Relaxed structures from a DFT study of the reaction N-BCl2* + NH3 + NH3 → N-BCl(NH2)* + NH3·HCl (co-reactant's ligand exchange; following N-H* + BCl3 → N-BCl2* + HCl; the grafted B is bonded to one NH of the surface) on β-Si3N4(0001) with 6.0 NH2 and 6.0 NH per nm²

They can include metastable forms and reference structures, such as a clean host or a free molecule. Learned potentials proposed many of the starting structures, and made any amorphous part.

A slab (BCl2H44N69Si45), relaxed in r2SCAN+rVV10 with the first 60 atoms held:
161
Lattice="13.1581 0 0 -6.5791 11.3953 0 0 0 27.5" pbc="T T F"
H 10.907 0.976 6
H 6.859 1.361 6
H 1.971 1.461 6
H 4.328 4.775 6
H 0.28 5.159 6
H 8.55 5.26 6
H -2.251 8.573 6
H 6.859 8.958 6
H 1.971 9.058 6
H 4.546 1.866 6.36
H -0.657 2.727 6.36
H 9.268 3.005 6.359
H -2.033 5.664 6.36
H 5.922 6.525 6.36
H 2.69 6.803 6.359
H 4.546 9.463 6.36
H -0.657 10.323 6.36
H -3.89 10.602 6.359
N 8.772 0 7.197
Si 10.487 0.212 7.197
Si 7.731 1.378 7.197
Si 1.52 2.207 7.197
N -0.203 2.392 7.197
N 4.609 2.426 7.197
N 8.752 2.779 7.197
N 2.193 3.798 7.197
Si 3.908 4.011 7.197
Si 1.152 5.177 7.197
Si 8.099 6.006 7.197
N -1.97 6.225 7.197
N 6.376 6.19 7.197
N 2.173 6.577 7.197
N -4.386 7.597 7.197
Si -2.672 7.809 7.197
Si 7.731 8.975 7.197
Si 1.52 9.804 7.197
N -0.203 9.989 7.197
N 4.609 10.023 7.197
N -4.406 10.375 7.197
N 4.386 0 8.649
N 10.985 1.02 8.649
N 1.97 1.372 8.649
N 6.782 1.406 8.649
Si 5.059 1.591 8.649
Si -1.152 2.42 8.649
Si 9.251 3.586 8.649
N -2.193 3.798 8.649
N 4.406 4.818 8.649
N 0.203 5.205 8.649
N 8.549 5.171 8.649
Si -1.52 5.39 8.649
Si 5.427 6.218 8.649
Si 2.672 7.384 8.649
N 4.386 7.597 8.649
N -2.173 8.617 8.649
N 1.97 8.969 8.649
N 6.782 9.003 8.649
Si 5.059 9.188 8.649
Si -1.152 10.017 8.649
Si -3.908 11.183 8.649
Si 10.492 0.202 10.103
Si 7.738 1.391 10.103
Si 1.505 2.208 10.103
N -0.22 2.392 10.096
N 4.617 2.413 10.094
N 8.761 2.791 10.095
N 2.192 3.799 10.13
Si 3.914 3.998 10.101
Si 1.157 5.188 10.102
Si 8.086 6.007 10.102
N -1.961 6.212 10.095
N 6.361 6.19 10.094
N 2.181 6.59 10.094
N -4.386 7.597 10.13
Si -2.665 7.797 10.103
Si 7.739 8.987 10.102
Si 1.504 9.803 10.102
N -0.22 9.987 10.096
N 4.615 10.009 10.096
N -4.4 10.39 10.095
N 2.192 11.393 10.132
Si 2.675 7.397 11.55
N 4.382 0.003 11.644
N 10.989 1.001 11.558
N 1.95 1.379 11.557
N 6.796 1.422 11.556
Si 5.077 1.588 11.556
Si -1.163 2.408 11.559
Si 9.246 3.603 11.557
N -2.193 3.799 11.649
N 4.411 4.8 11.555
N 0.216 5.226 11.558
N 8.532 5.176 11.556
Si -1.506 5.387 11.558
Si 5.42 6.203 11.555
N 4.39 7.596 11.648
N -2.169 8.6 11.557
N 1.944 8.967 11.566
N 6.796 9.016 11.557
Si 5.078 9.184 11.554
Si -1.171 10.009 11.553
Si -3.915 11.202 11.556
N -0.156 2.423 12.938
N 4.57 2.452 12.939
N 8.75 2.729 12.938
N 6.425 6.218 12.936
N -2.02 6.253 12.937
N 2.205 6.509 12.942
N -0.168 10.036 12.936
N 4.557 10.053 12.932
N -4.408 10.325 12.938
Si 10.476 0.234 13.027
Si 7.717 1.373 13.027
Si 1.538 2.209 13.023
Si 3.902 4.019 13.02
Si 1.144 5.155 13.021
Si 8.119 6.007 13.022
Si -2.682 7.827 13.023
Si 7.724 8.962 13.021
Si 1.52 9.839 13.004
N 8.771 0.006 13.176
N 2.197 3.799 13.178
N -4.388 7.598 13.184
H 4.168 1.82 13.63
H 9.499 2.692 13.63
H -0.501 3.088 13.63
H -2.427 5.621 13.625
H 3.007 6.37 13.564
H 6.076 6.883 13.624
H -3.654 10.286 13.623
H -0.511 10.715 13.616
H 4.283 9.422 13.676
H 1.864 7.871 14.111
N 10.912 1.125 14.432
N 6.727 1.285 14.431
N 2.102 1.382 14.429
N 4.33 4.94 14.414
N 0.148 5.108 14.428
N 8.679 5.179 14.429
N -2.242 8.729 14.428
N 1.92 8.861 14.401
N 6.725 8.902 14.433
H -0.516 5.862 14.54
H 1.791 0.432 14.574
H 11.887 1.338 14.581
H 6.073 2.03 14.617
H 8.365 4.232 14.581
H 5.304 5.145 14.58
H -1.263 8.93 14.573
H 6.135 9.7 14.621
H 10.458 0.815 15.281
H 7.196 0.966 15.268
H 2.056 1.921 15.283
H 3.844 4.705 15.268
H 0.663 4.961 15.286
H 8.651 5.72 15.282
H -2.683 8.422 15.283
H 7.217 8.62 15.271
B 2.117 9.026 15.754
Cl 2.179 10.606 16.579
Cl 2.327 7.605 16.813

A slab (BCl2H50N71Si45), relaxed in r2SCAN+rVV10 with the first 60 atoms held:
169
Lattice="13.1581 0 0 -6.5791 11.3953 0 0 0 27.5" pbc="T T F"
H 10.907 0.976 6
H 6.859 1.361 6
H 1.971 1.461 6
H 4.328 4.775 6
H 0.28 5.159 6
H 8.55 5.26 6
H -2.251 8.573 6
H 6.859 8.958 6
H 1.971 9.058 6
H 4.546 1.866 6.36
H -0.657 2.727 6.36
H 9.268 3.005 6.359
H -2.033 5.664 6.36
H 5.922 6.525 6.36
H 2.69 6.803 6.359
H 4.546 9.463 6.36
H -0.657 10.323 6.36
H -3.89 10.602 6.359
N 8.772 0 7.197
Si 10.487 0.212 7.197
Si 7.731 1.378 7.197
Si 1.52 2.207 7.197
N -0.203 2.392 7.197
N 4.609 2.426 7.197
N 8.752 2.779 7.197
N 2.193 3.798 7.197
Si 3.908 4.011 7.197
Si 1.152 5.177 7.197
Si 8.099 6.006 7.197
N -1.97 6.225 7.197
N 6.376 6.19 7.197
N 2.173 6.577 7.197
N -4.386 7.597 7.197
Si -2.672 7.809 7.197
Si 7.731 8.975 7.197
Si 1.52 9.804 7.197
N -0.203 9.989 7.197
N 4.609 10.023 7.197
N -4.406 10.375 7.197
N 4.386 0 8.649
N 10.985 1.02 8.649
N 1.97 1.372 8.649
N 6.782 1.406 8.649
Si 5.059 1.591 8.649
Si -1.152 2.42 8.649
Si 9.251 3.586 8.649
N -2.193 3.798 8.649
N 4.406 4.818 8.649
N 0.203 5.205 8.649
N 8.549 5.171 8.649
Si -1.52 5.39 8.649
Si 5.427 6.218 8.649
Si 2.672 7.384 8.649
N 4.386 7.597 8.649
N -2.173 8.617 8.649
N 1.97 8.969 8.649
N 6.782 9.003 8.649
Si 5.059 9.188 8.649
Si -1.152 10.017 8.649
Si -3.908 11.183 8.649
Si 10.491 0.2 10.097
Si 7.737 1.383 10.1
Si 1.505 2.21 10.102
N -0.221 2.395 10.096
N 4.617 2.411 10.096
N 8.758 2.79 10.099
N 2.193 3.799 10.129
Si 3.914 3.997 10.102
Si 1.16 5.189 10.102
Si 8.086 6.011 10.099
N -1.962 6.213 10.096
N 6.361 6.188 10.095
N 2.181 6.592 10.095
N -4.388 7.599 10.123
Si -2.668 7.799 10.102
Si 7.737 8.988 10.101
Si 1.509 9.803 10.104
N -0.218 9.989 10.1
N 4.619 10.011 10.095
N -4.402 10.391 10.095
N 2.194 11.393 10.118
N 10.983 1.008 11.549
N 6.793 1.399 11.549
N 4.377 0 11.649
N 1.949 1.379 11.556
Si 5.076 1.584 11.557
Si -1.165 2.41 11.558
Si 9.241 3.609 11.553
N 4.411 4.797 11.556
N 0.217 5.217 11.558
N 8.543 5.188 11.554
Si -1.502 5.388 11.557
Si 5.415 6.201 11.555
Si 2.67 7.402 11.555
N 4.39 7.595 11.649
N -2.183 8.604 11.557
N 1.966 8.979 11.559
N 6.796 9.015 11.555
Si 5.077 9.181 11.555
Si -1.171 10.006 11.555
Si -3.919 11.201 11.555
N 10.961 3.801 11.66
N -0.158 2.422 12.94
N 4.574 2.454 12.941
N 8.696 2.75 12.931
N 6.421 6.206 12.939
N -2.003 6.262 12.939
N 2.187 6.52 12.938
N -0.157 9.994 12.927
N 4.574 10.052 12.937
N -4.419 10.327 12.939
Si 10.47 0.218 13.004
Si 7.715 1.358 13.022
Si 1.539 2.211 13.021
Si 3.901 4.023 13.025
Si 1.147 5.162 13.021
Si 8.114 6.014 13.015
Si -2.683 7.825 13.023
Si 7.716 8.96 13.023
Si 1.536 9.808 13.028
N 8.768 0.005 13.132
N 2.195 3.798 13.18
N -4.388 7.601 13.171
H 4.176 1.827 13.639
H -0.492 3.094 13.63
H 2.963 6.437 13.598
H 6.081 6.886 13.618
H 4.18 9.424 13.636
H -3.677 10.325 13.636
H -2.346 5.627 13.656
H 9.198 3.039 13.759
H -0.674 10.153 13.782
H 1.905 7.987 14.349
N 2.097 1.38 14.431
N 4.325 4.932 14.423
N 0.155 5.102 14.439
N 6.727 8.868 14.43
N 2.034 8.99 14.448
N 11.006 0.904 14.51
H 12.007 1.07 14.509
N 6.889 1.432 14.544
N 8.643 5.186 14.453
N -2.256 8.696 14.454
H 1.759 0.441 14.588
H 6.249 2.216 14.613
H 5.282 5.195 14.591
H -0.448 5.898 14.597
H 6.04 9.58 14.622
H 8.089 4.393 14.749
H 6.365 0.608 14.816
H 10.569 1.774 14.79
H -1.319 8.643 14.834
H 8.768 5.814 15.236
H -2.912 8.569 15.213
H 2.06 1.929 15.279
H 3.821 4.742 15.276
H 0.688 4.909 15.278
H 7.169 8.535 15.273
H 8.315 0.158 15.726
H 3.322 11.166 15.715
B 2.02 9.406 15.843
N 2.412 10.895 16.127
Cl 0.227 9.295 16.66
Cl 3.16 8.326 16.896
H 2.434 11.047 17.158
H 1.335 10.353 18.943
N 2.228 10.832 19.009
H 2.911 10.119 19.24
H 8.757 0.086 19.784

A slab (BCl2H50N71Si45), relaxed in r2SCAN+rVV10 with the first 60 atoms held:
169
Lattice="13.1581 0 0 -6.5791 11.3953 0 0 0 27.5" pbc="T T F"
H 10.907 0.976 6
H 6.859 1.361 6
H 1.971 1.461 6
H 4.328 4.775 6
H 0.28 5.159 6
H 8.55 5.26 6
H -2.251 8.573 6
H 6.859 8.958 6
H 1.971 9.058 6
H 4.546 1.866 6.36
H -0.657 2.727 6.36
H 9.268 3.005 6.359
H -2.033 5.664 6.36
H 5.922 6.525 6.36
H 2.69 6.803 6.359
H 4.546 9.463 6.36
H -0.657 10.323 6.36
H -3.89 10.602 6.359
N 8.772 0 7.197
Si 10.487 0.212 7.197
Si 7.731 1.378 7.197
Si 1.52 2.207 7.197
N -0.203 2.392 7.197
N 4.609 2.426 7.197
N 8.752 2.779 7.197
N 2.193 3.798 7.197
Si 3.908 4.011 7.197
Si 1.152 5.177 7.197
Si 8.099 6.006 7.197
N -1.97 6.225 7.197
N 6.376 6.19 7.197
N 2.173 6.577 7.197
N -4.386 7.597 7.197
Si -2.672 7.809 7.197
Si 7.731 8.975 7.197
Si 1.52 9.804 7.197
N -0.203 9.989 7.197
N 4.609 10.023 7.197
N -4.406 10.375 7.197
N 4.386 0 8.649
N 10.985 1.02 8.649
N 1.97 1.372 8.649
N 6.782 1.406 8.649
Si 5.059 1.591 8.649
Si -1.152 2.42 8.649
Si 9.251 3.586 8.649
N -2.193 3.798 8.649
N 4.406 4.818 8.649
N 0.203 5.205 8.649
N 8.549 5.171 8.649
Si -1.52 5.39 8.649
Si 5.427 6.218 8.649
Si 2.672 7.384 8.649
N 4.386 7.597 8.649
N -2.173 8.617 8.649
N 1.97 8.969 8.649
N 6.782 9.003 8.649
Si 5.059 9.188 8.649
Si -1.152 10.017 8.649
Si -3.908 11.183 8.649
Si 10.488 0.2 10.102
Si 7.737 1.39 10.105
Si 1.507 2.208 10.103
N -0.218 2.395 10.097
N 4.617 2.412 10.097
N 8.76 2.792 10.095
N 2.193 3.799 10.136
Si 3.915 3.997 10.102
Si 1.157 5.187 10.104
Si 8.088 6.007 10.102
N -1.96 6.21 10.098
N 6.362 6.187 10.094
N 2.182 6.586 10.085
N -4.385 7.597 10.13
Si -2.663 7.798 10.104
Si 7.739 8.987 10.103
Si 1.502 9.803 10.102
N -0.222 9.989 10.094
N 4.618 10.011 10.095
N -4.4 10.39 10.095
N 2.19 11.393 10.129
Si -1.173 2.405 11.55
Si 2.682 7.405 11.528
N 4.382 0.002 11.647
N 10.98 1.004 11.555
N 1.951 1.378 11.559
N 6.797 1.424 11.559
Si 5.08 1.584 11.559
Si 9.241 3.599 11.559
N 4.414 4.797 11.56
N 0.217 5.222 11.568
N 8.531 5.175 11.557
Si -1.506 5.385 11.562
Si 5.422 6.204 11.555
N 4.396 7.598 11.639
N -2.166 8.598 11.559
N 1.946 8.967 11.552
N 6.797 9.017 11.557
Si 5.079 9.188 11.556
Si -1.164 10.008 11.559
Si -3.914 11.198 11.558
N 10.962 3.798 11.654
N -0.158 2.407 12.926
N 4.566 2.45 12.944
N 8.745 2.726 12.941
N -2.02 6.247 12.95
N 6.418 6.215 12.944
N 2.234 6.477 12.894
N -0.157 10.03 12.931
N 4.563 10.051 12.937
N -4.409 10.326 12.942
Si 10.474 0.227 13.025
Si 7.717 1.36 13.035
Si 1.534 2.196 13.028
Si 3.897 4.014 13.017
Si 1.163 5.153 13.025
Si 8.116 6.009 13.019
Si -2.679 7.83 13.027
Si 7.721 8.962 13.024
Si 1.535 9.815 13.023
N 8.772 0.001 13.182
N 2.19 3.782 13.195
N -4.387 7.598 13.179
H 3.025 6.374 13.53
H 4.175 1.811 13.634
H 9.487 2.703 13.639
H -2.487 5.62 13.607
H 6.094 6.916 13.611
H 4.174 9.425 13.641
H -3.648 10.275 13.62
H -0.515 10.669 13.639
H -0.633 2.827 13.715
H 1.889 7.865 13.973
N 2.021 8.821 14.321
N 10.933 1.114 14.444
N 6.739 1.285 14.442
N 2.069 1.371 14.443
N 4.329 4.926 14.44
N 8.683 5.178 14.426
H -0.53 5.918 14.43
N -2.253 8.732 14.43
N 6.721 8.869 14.428
H 5.318 5.126 14.533
N 0.314 5.359 14.531
H 1.782 0.414 14.587
H 11.925 1.106 14.64
H 8.358 4.233 14.576
H -1.284 8.938 14.628
H 6.028 9.581 14.604
H 6.079 2.012 14.659
H 0.087 4.517 15.043
H 10.443 0.744 15.252
H 7.119 0.829 15.259
H 2.061 1.906 15.299
H 3.975 4.488 15.282
H 8.641 5.722 15.277
H -2.733 8.454 15.275
H 7.195 8.6 15.278
B 2.032 8.836 15.76
H 1.41 6.736 15.856
H 3.032 6.946 15.99
N 2.135 7.335 16.283
Cl 0.471 9.575 16.605
Cl 3.538 9.732 16.553
H 2.082 7.3 17.324
H 1.217 8.458 19.047
N 2.052 7.884 19.099
H 2.833 8.532 19.067
H 2.062 7.426 20.002

A slab (BCl2H50N71Si45), relaxed in r2SCAN+rVV10 with the first 60 atoms held:
169
Lattice="13.1581 0 0 -6.5791 11.3953 0 0 0 27.5" pbc="T T F"
H 10.907 0.976 6
H 6.859 1.361 6
H 1.971 1.461 6
H 4.328 4.775 6
H 0.28 5.159 6
H 8.55 5.26 6
H -2.251 8.573 6
H 6.859 8.958 6
H 1.971 9.058 6
H 4.546 1.866 6.36
H -0.657 2.727 6.36
H 9.268 3.005 6.359
H -2.033 5.664 6.36
H 5.922 6.525 6.36
H 2.69 6.803 6.359
H 4.546 9.463 6.36
H -0.657 10.323 6.36
H -3.89 10.602 6.359
N 8.772 0 7.197
Si 10.487 0.212 7.197
Si 7.731 1.378 7.197
Si 1.52 2.207 7.197
N -0.203 2.392 7.197
N 4.609 2.426 7.197
N 8.752 2.779 7.197
N 2.193 3.798 7.197
Si 3.908 4.011 7.197
Si 1.152 5.177 7.197
Si 8.099 6.006 7.197
N -1.97 6.225 7.197
N 6.376 6.19 7.197
N 2.173 6.577 7.197
N -4.386 7.597 7.197
Si -2.672 7.809 7.197
Si 7.731 8.975 7.197
Si 1.52 9.804 7.197
N -0.203 9.989 7.197
N 4.609 10.023 7.197
N -4.406 10.375 7.197
N 4.386 0 8.649
N 10.985 1.02 8.649
N 1.97 1.372 8.649
N 6.782 1.406 8.649
Si 5.059 1.591 8.649
Si -1.152 2.42 8.649
Si 9.251 3.586 8.649
N -2.193 3.798 8.649
N 4.406 4.818 8.649
N 0.203 5.205 8.649
N 8.549 5.171 8.649
Si -1.52 5.39 8.649
Si 5.427 6.218 8.649
Si 2.672 7.384 8.649
N 4.386 7.597 8.649
N -2.173 8.617 8.649
N 1.97 8.969 8.649
N 6.782 9.003 8.649
Si 5.059 9.188 8.649
Si -1.152 10.017 8.649
Si -3.908 11.183 8.649
Si 10.491 0.202 10.101
Si 7.738 1.388 10.105
Si 1.506 2.206 10.103
N -0.217 2.394 10.093
N 4.619 2.412 10.099
N 8.758 2.792 10.095
N 2.195 3.797 10.134
Si 3.916 3.997 10.102
Si 1.158 5.186 10.1
Si 8.087 6.005 10.104
N -1.965 6.213 10.093
N 6.36 6.193 10.095
N 2.182 6.587 10.088
N -4.387 7.597 10.134
Si -2.665 7.8 10.105
Si 7.739 8.987 10.101
Si 1.504 9.802 10.107
N -0.221 9.988 10.096
N 4.617 10.01 10.092
N -4.398 10.388 10.096
N 2.193 11.393 10.13
N 0.209 5.212 11.549
Si 2.667 7.4 11.541
N 10.995 1.004 11.551
N 1.953 1.372 11.557
N 6.799 1.417 11.56
Si 5.083 1.586 11.562
Si -1.164 2.411 11.554
Si 9.241 3.597 11.561
N 10.96 3.797 11.648
N 4.416 4.801 11.558
N 8.526 5.174 11.56
Si -1.512 5.384 11.554
Si 5.418 6.209 11.554
N -2.172 8.602 11.56
N 1.943 8.967 11.562
N 6.793 9.018 11.558
Si 5.073 9.188 11.552
Si -1.159 10.005 11.562
Si -3.907 11.197 11.557
N 4.388 0.001 11.653
N 4.386 7.599 11.656
N -0.152 2.43 12.931
N 4.579 2.456 12.95
N 8.747 2.721 12.942
N 6.421 6.223 12.941
N -2.025 6.251 12.932
N 2.201 6.471 12.902
N -0.154 10.019 12.94
N 4.559 10.054 12.934
N -4.4 10.319 12.941
Si 10.478 0.242 13.02
Si 7.724 1.353 13.031
Si 1.538 2.198 13.022
Si 3.897 4.018 13.012
Si 1.134 5.134 13.009
Si 8.12 6.005 13.027
Si -2.68 7.826 13.027
Si 7.725 8.961 13.014
Si 1.54 9.809 13.044
N 2.198 3.785 13.183
N 8.766 7.599 13.195
N 2.201 11.389 13.175
H 2.984 6.369 13.544
H 4.173 1.821 13.637
H 9.503 2.675 13.626
H -0.495 3.095 13.624
H -2.412 5.618 13.63
H 6.082 6.897 13.624
H 4.076 9.42 13.565
H -3.637 10.265 13.617
H -0.509 10.669 13.639
H 1.774 7.874 14.067
N 10.922 1.154 14.411
N 6.746 1.259 14.445
N 2.097 1.372 14.432
N 4.338 4.934 14.442
N 0.145 5.101 14.421
N 8.671 5.175 14.432
N -2.236 8.718 14.437
N 2.016 8.827 14.361
N 6.706 8.956 14.441
H 11.898 1.376 14.532
H 5.339 5.069 14.538
H -0.492 5.879 14.53
H 6.15 9.804 14.504
H 1.801 0.415 14.561
H 8.388 4.217 14.575
H -1.251 8.89 14.59
H 6.1 2.002 14.657
H 10.511 0.792 15.262
H 7.222 0.912 15.268
H 2.005 1.904 15.286
H 3.971 4.483 15.274
H 0.678 4.987 15.274
H 8.665 5.707 15.29
H -2.668 8.383 15.287
H 7.269 8.855 15.279
H 4.664 8.414 15.357
H 3.812 7.024 15.489
B 2.489 8.768 15.727
N 3.891 7.974 15.867
Cl 2.761 10.418 16.579
Cl 1.333 7.69 16.844
H 4.163 7.906 16.873
N 4.157 8.089 18.733
H 3.158 7.913 18.792
H 4.281 9.075 18.931
H 4.609 7.566 19.473

A slab (BCl2H50N71Si45), relaxed in r2SCAN+rVV10 with the first 60 atoms held:
169
Lattice="13.1581 0 0 -6.5791 11.3953 0 0 0 27.5" pbc="T T F"
H 10.907 0.976 6
H 6.859 1.361 6
H 1.971 1.461 6
H 4.328 4.775 6
H 0.28 5.159 6
H 8.55 5.26 6
H -2.251 8.573 6
H 6.859 8.958 6
H 1.971 9.058 6
H 4.546 1.866 6.36
H -0.657 2.727 6.36
H 9.268 3.005 6.359
H -2.033 5.664 6.36
H 5.922 6.525 6.36
H 2.69 6.803 6.359
H 4.546 9.463 6.36
H -0.657 10.323 6.36
H -3.89 10.602 6.359
N 8.772 0 7.197
Si 10.487 0.212 7.197
Si 7.731 1.378 7.197
Si 1.52 2.207 7.197
N -0.203 2.392 7.197
N 4.609 2.426 7.197
N 8.752 2.779 7.197
N 2.193 3.798 7.197
Si 3.908 4.011 7.197
Si 1.152 5.177 7.197
Si 8.099 6.006 7.197
N -1.97 6.225 7.197
N 6.376 6.19 7.197
N 2.173 6.577 7.197
N -4.386 7.597 7.197
Si -2.672 7.809 7.197
Si 7.731 8.975 7.197
Si 1.52 9.804 7.197
N -0.203 9.989 7.197
N 4.609 10.023 7.197
N -4.406 10.375 7.197
N 4.386 0 8.649
N 10.985 1.02 8.649
N 1.97 1.372 8.649
N 6.782 1.406 8.649
Si 5.059 1.591 8.649
Si -1.152 2.42 8.649
Si 9.251 3.586 8.649
N -2.193 3.798 8.649
N 4.406 4.818 8.649
N 0.203 5.205 8.649
N 8.549 5.171 8.649
Si -1.52 5.39 8.649
Si 5.427 6.218 8.649
Si 2.672 7.384 8.649
N 4.386 7.597 8.649
N -2.173 8.617 8.649
N 1.97 8.969 8.649
N 6.782 9.003 8.649
Si 5.059 9.188 8.649
Si -1.152 10.017 8.649
Si -3.908 11.183 8.649
Si 10.49 0.201 10.101
Si 7.736 1.386 10.104
Si 1.504 2.206 10.104
N -0.222 2.39 10.099
N 4.617 2.411 10.095
N 8.761 2.789 10.094
N 2.192 3.796 10.131
Si 3.914 3.996 10.102
Si 1.159 5.187 10.101
Si 8.086 6.011 10.1
N -1.963 6.213 10.095
N 6.36 6.191 10.095
N 2.18 6.59 10.092
N -4.386 7.6 10.13
Si -2.664 7.8 10.104
Si 7.74 8.989 10.1
Si 1.504 9.801 10.107
N -0.221 9.987 10.097
N 4.619 10.012 10.092
N -4.398 10.39 10.095
N 2.193 11.392 10.13
Si 9.247 3.607 11.546
Si 5.077 9.182 11.547
N 4.386 0.001 11.649
N 10.985 1.002 11.56
N 1.944 1.372 11.559
N 6.798 1.414 11.556
Si 5.081 1.587 11.558
Si -1.166 2.407 11.562
N 4.411 4.798 11.555
N 0.214 5.213 11.554
N 8.539 5.185 11.554
Si -1.504 5.386 11.554
Si 5.413 6.203 11.554
Si 2.666 7.4 11.552
N 4.386 7.598 11.646
N -2.169 8.6 11.56
N 1.944 8.971 11.566
N 6.796 9.016 11.557
Si -1.163 10.007 11.56
Si -3.91 11.199 11.556
N -2.193 3.8 11.651
N 4.566 2.455 12.936
N 8.732 2.733 12.916
N 6.423 6.22 12.933
N -2.017 6.252 12.935
N 2.194 6.494 12.923
N -0.162 10.017 12.944
N 4.558 10.048 12.926
N -4.4 10.317 12.938
Si 10.455 0.219 13.016
Si 7.709 1.368 13.037
Si 1.535 2.202 13.026
N -0.165 2.416 12.952
Si 3.895 4.021 13.021
Si 1.142 5.15 13.016
Si 8.115 6.009 13.018
Si -2.674 7.827 13.029
Si 7.728 8.956 13.015
Si 1.53 9.807 13.042
N 8.759 0.003 13.182
N 2.19 3.79 13.18
N -4.383 7.595 13.193
H 4.164 1.823 13.627
H -0.485 3.113 13.626
H -2.379 5.616 13.641
H 2.965 6.418 13.588
H 6.066 6.866 13.634
H 4.124 9.393 13.574
H -3.64 10.272 13.617
H 9.286 2.975 13.725
H -0.53 10.648 13.652
H 1.831 7.905 14.212
N 2.101 1.373 14.43
N 4.326 4.934 14.418
N 0.145 5.103 14.429
N 8.631 5.165 14.446
N -2.238 8.717 14.441
N 2.042 8.884 14.395
N 6.718 8.938 14.435
N 10.977 0.879 14.539
H 11.93 1.229 14.532
N 6.774 1.367 14.458
H -0.477 5.892 14.548
H 6.138 9.766 14.51
H 1.805 0.418 14.571
H 6.039 2.03 14.632
H 5.296 5.133 14.601
H -1.261 8.904 14.621
H 8.118 4.325 14.681
H 10.379 1.579 14.959
H 7.043 0.803 15.251
H 2.06 1.909 15.285
H 3.807 4.753 15.264
H 0.688 4.977 15.274
H 8.683 5.768 15.257
H -2.706 8.425 15.287
H 7.261 8.811 15.281
H 3.851 10.702 15.644
B 2.27 9.142 15.808
H 4.412 9.159 15.86
N 3.676 9.807 16.143
Cl 0.998 10.309 16.663
Cl 2.288 7.505 16.784
H 3.762 9.963 17.169
H 3.006 8.994 19.022
N 3.394 9.933 19.016
H 2.6 10.56 19.075
H 3.946 10.048 19.856
